Relaxed point defects in CaNb4O8 (Cm)

Each is one defect in a periodic cell, named by the atoms that it adds and removes. Nearby atoms may have rearranged, and its site needn't be the most stable one. Unless it was free, the lattice is the bulk crystal's, which may come from another functional.

One O vacancy (Ca6Nb24O47, net moment 0.7 μB), relaxed in r2SCAN:
77
Lattice="-9.6701 0 0.0192 -4.009 -5.1572 -9.6183 1.6521 -20.6289 -19.2557" pbc="T T T"
O -3.794 -24.399 -27.283
Nb -7.228 -23.543 -26.527
O -3.789 -22.234 -25.228
O -6.601 -22.007 -25.098
Nb -5.224 -22.876 -23.894
Ca -12.188 -20.584 -23.799
Nb -7.368 -20.632 -23.792
O -8.655 -22.067 -23.266
O -1.639 -22.409 -22.876
O -4.207 -21.928 -22.482
O -4.191 -19.26 -22.438
Nb -5.601 -20.624 -21.876
Nb -7.681 -18.378 -21.732
O -6.297 -19.269 -20.534
O -9.075 -18.906 -20.379
O -4.252 -17.224 -20.389
O -2.279 -19.211 -20.268
O -7.125 -16.913 -20.233
Ca -3.209 -15.5 -19.254
Nb -0.848 -18.369 -19.168
Nb -5.707 -17.746 -19.13
Nb -7.742 -15.467 -18.99
O -4.283 -19.288 -18.363
O -9.127 -16.833 -18.358
O -6.878 -18.931 -18.006
O -2.044 -17.214 -18.015
O -4.619 -16.869 -17.642
O -4.613 -14.099 -17.644
Nb -5.978 -15.475 -17.055
Nb -8.04 -17.731 -16.904
Nb -8.027 -13.196 -16.883
Ca -10.602 -15.476 -16.849
O -6.653 -16.856 -15.737
O -6.648 -14.085 -15.723
O -9.441 -13.855 -15.576
O -4.599 -11.93 -15.584
O -2.59 -14.115 -15.501
O -7.413 -11.678 -15.453
Nb -1.243 -13.216 -14.274
Nb -6.02 -12.519 -14.241
Nb -8.219 -10.306 -14.154
Ca -13.026 -10.301 -14.14
O -4.648 -14.027 -13.656
O -9.484 -11.76 -13.643
O -7.264 -13.593 -13.183
O -2.423 -12.114 -13.196
O -4.986 -11.674 -12.762
O -4.992 -8.946 -12.778
Nb -6.511 -10.228 -12.225
Nb -8.516 -12.542 -12.078
Nb -8.445 -8.084 -12.075
O -7.139 -11.637 -10.886
O -5.046 -6.894 -10.769
O -9.9 -8.58 -10.736
O -3.102 -8.884 -10.622
O -7.93 -6.694 -10.619
Ca -4.008 -5.17 -9.609
Nb -1.652 -8.061 -9.541
Nb -6.497 -7.441 -9.513
Nb -8.548 -5.179 -9.374
O -5.093 -8.95 -8.703
O -9.939 -6.534 -8.747
O -7.705 -8.645 -8.458
O -2.836 -6.886 -8.386
O -5.386 -6.529 -7.991
Nb -6.794 -5.175 -7.45
Nb -8.853 -7.438 -7.302
Ca -11.427 -5.158 -7.188
O -7.47 -6.559 -6.117
O -7.481 -3.79 -6.115
O -10.265 -3.545 -5.941
O -3.425 -3.772 -5.839
Nb -2.076 -2.9 -4.598
O -5.457 -3.693 -4.03
O -8.069 -3.335 -3.556
Nb -9.329 -2.253 -2.468
O -7.942 -1.353 -1.285
